Relaxed structures: F-43m ErAuSn(110) on Fd-3m Si(110)

2 cells of ErAuSn(110) on 3 of Si(110), with [001] along [1-1-2]; the film is strained by +0.5% and +0.5% in the plane and −0.4% along its normal. The learned potential PET-MAD placed the film on the substrate, for up to three pairs of terminations. DFT then relaxed up to 6 Å on each side of the interface, with the rest of the substrate held and the rest of the film rigid, and the same atoms of each slab alone.

The interface (20 Au, 20 Er, 6 H, 72 Si and 20 Sn atoms), relaxed in r2SCAN+rVV10:
138
Lattice="3.8403 5.431 0 -7.6806 5.431 0 0 0 60.48" pbc="T T F"
H 0.008 2.223 7.292
H -5.749 4.58 7.292
H -1.909 4.58 7.292
H 1.932 4.58 7.292
H -3.832 7.654 7.292
H 0.008 7.654 7.292
Si 0.008 1.355 8.509
Si -5.753 5.451 8.508
Si -1.913 5.451 8.508
Si 1.927 5.451 8.508
Si -3.832 6.786 8.509
Si 0.008 6.786 8.509
Si -3.835 2.723 10.408
Si 0.006 2.723 10.408
Si -5.754 4.077 10.407
Si -1.914 4.077 10.407
Si 1.927 4.077 10.407
Si -3.835 8.154 10.408
Si 0.004 1.359 12.321
Si -5.758 5.435 12.322
Si -1.918 5.435 12.322
Si 1.922 5.435 12.322
Si -3.836 6.79 12.321
Si 0.004 6.79 12.321
Si -3.84 2.716 14.236
Si 0 2.716 14.236
Si -5.76 4.073 14.236
Si -1.92 4.073 14.236
Si 1.92 4.073 14.236
Si -3.84 8.146 14.236
Si 0 1.358 16.156
Si -5.76 5.431 16.156
Si -1.92 5.431 16.156
Si 1.92 5.431 16.156
Si -3.84 6.789 16.156
Si 0 6.789 16.156
Si -3.84 2.716 18.076
Si 0 2.716 18.076
Si -5.76 4.073 18.076
Si -1.92 4.073 18.076
Si 1.92 4.073 18.076
Si -3.84 8.146 18.076
Si 0 1.358 19.996
Si -5.76 5.431 19.996
Si -1.92 5.431 19.996
Si 1.92 5.431 19.996
Si -3.84 6.789 19.996
Si 0 6.789 19.996
Si -3.84 2.716 21.916
Si 0 2.716 21.916
Si -5.76 4.073 21.916
Si -1.92 4.073 21.916
Si 1.92 4.073 21.916
Si -3.84 8.146 21.916
Si 0 1.358 23.836
Si -5.76 5.431 23.836
Si -1.92 5.431 23.836
Si 1.92 5.431 23.836
Si -3.84 6.789 23.836
Si 0 6.789 23.836
Si 1.903 4.042 25.714
Si -0.009 2.691 25.764
Si -5.746 4.076 25.767
Si -1.926 4.075 25.772
Si -0.003 8.143 25.773
Si -3.839 8.159 25.763
Si -0.02 1.246 27.639
Si 1.865 5.421 27.577
Si -5.708 5.432 27.703
Si -1.948 5.469 27.681
Si -0.012 6.804 27.709
Si -3.822 6.853 27.723
Si -0.093 2.737 29.4
Si 1.839 4.09 29.484
Si -5.594 4.078 29.634
Si -1.985 4.073 29.56
Si -3.893 8.278 29.612
Si 0.052 7.934 29.796
Er 1.194 5.625 31.73
Au -1.63 5.111 31.777
Sn -4.566 5.349 31.837
Er -2.277 7.849 31.894
Au -5.186 8.043 31.95
Sn -0.303 2.509 32.003
Au -1.515 1.168 34.233
Au -5.32 3.91 34.218
Er -2.476 3.89 34.181
Sn -0.566 6.586 34.239
Sn -4.342 9.369 34.2
Er -6.271 6.629 34.261
Sn -0.536 2.545 36.551
Sn -4.376 5.261 36.551
Au -1.499 5.261 36.552
Er 1.376 5.254 36.551
Au -5.339 7.976 36.552
Er -2.464 7.97 36.551
Au -1.499 1.188 38.883
Au -5.339 3.903 38.883
Er -2.464 3.897 38.882
Er -6.305 6.612 38.882
Sn -0.536 6.618 38.882
Sn -4.376 9.334 38.882
Sn -0.536 2.545 41.213
Sn -4.376 5.261 41.213
Au -1.499 5.261 41.214
Er 1.376 5.254 41.213
Au -5.339 7.976 41.214
Er -2.464 7.97 41.213
Au -1.499 1.188 43.545
Au -5.339 3.903 43.545
Er -2.464 3.897 43.544
Er -6.305 6.612 43.544
Sn -0.536 6.618 43.544
Sn -4.376 9.334 43.544
Sn -0.536 2.545 45.875
Sn -4.376 5.261 45.875
Au -1.499 5.261 45.876
Er 1.376 5.254 45.875
Au -5.339 7.976 45.876
Er -2.464 7.97 45.875
Au -1.499 1.188 48.207
Au -5.339 3.903 48.207
Er -2.464 3.897 48.207
Er -6.305 6.612 48.207
Sn -0.536 6.618 48.206
Sn -4.376 9.334 48.206
Sn -0.523 2.566 50.589
Sn -4.363 5.282 50.589
Au -1.484 5.282 50.563
Er 1.391 5.276 50.596
Au -5.325 7.998 50.563
Er -2.45 7.992 50.596
Er -2.452 3.917 52.907
Au 2.267 6.513 52.936
Er -6.293 6.633 52.907
Au -1.573 9.229 52.936
Sn -0.562 6.585 53.11
Sn -4.402 9.3 53.11

The strained slab of F-43m ErAuSn(110) alone (20 Au, 20 Er and 20 Sn atoms), relaxed in r2SCAN+rVV10:
60
Lattice="3.8403 5.431 0 -7.6806 5.431 0 0 0 34.56" pbc="T T F"
Sn -0.588 2.453 6.601
Sn -4.428 5.168 6.601
Er 1.356 5.203 6.841
Er -2.484 7.918 6.841
Au -1.555 5.16 6.905
Au -5.395 7.875 6.904
Au -1.513 1.144 9.13
Au -5.353 3.86 9.13
Er -2.473 3.86 9.112
Er -6.313 6.575 9.112
Sn -0.529 6.609 9.108
Sn -4.369 9.325 9.108
Sn -0.543 2.513 11.452
Sn -4.383 5.229 11.452
Au -1.506 5.229 11.453
Er 1.369 5.223 11.452
Au -5.346 7.945 11.453
Er -2.471 7.938 11.452
Au -1.506 1.156 13.784
Au -5.346 3.871 13.784
Er -2.471 3.865 13.783
Er -6.311 6.58 13.783
Sn -0.543 6.587 13.783
Sn -4.383 9.302 13.783
Sn -0.543 2.513 16.114
Sn -4.383 5.229 16.114
Au -1.506 5.229 16.115
Er 1.369 5.223 16.114
Au -5.346 7.945 16.115
Er -2.471 7.938 16.114
Au -1.506 1.156 18.446
Au -5.346 3.871 18.446
Er -2.471 3.865 18.445
Er -6.311 6.58 18.445
Sn -0.543 6.587 18.445
Sn -4.383 9.302 18.445
Sn -0.543 2.513 20.776
Sn -4.383 5.229 20.776
Au -1.506 5.229 20.777
Er 1.369 5.223 20.776
Au -5.346 7.945 20.777
Er -2.471 7.938 20.776
Au -1.506 1.156 23.108
Au -5.346 3.871 23.108
Er -2.471 3.865 23.107
Er -6.311 6.58 23.107
Sn -0.543 6.587 23.107
Sn -4.383 9.302 23.107
Sn -0.53 2.535 25.489
Er 1.384 5.245 25.496
Sn -4.37 5.25 25.489
Au -1.491 5.251 25.463
Au -5.331 7.966 25.463
Er -2.456 7.96 25.496
Er -2.459 3.885 27.808
Au 2.261 6.482 27.837
Er -6.299 6.601 27.808
Au -1.58 9.197 27.837
Sn -0.569 6.553 28.011
Sn -4.409 9.269 28.011
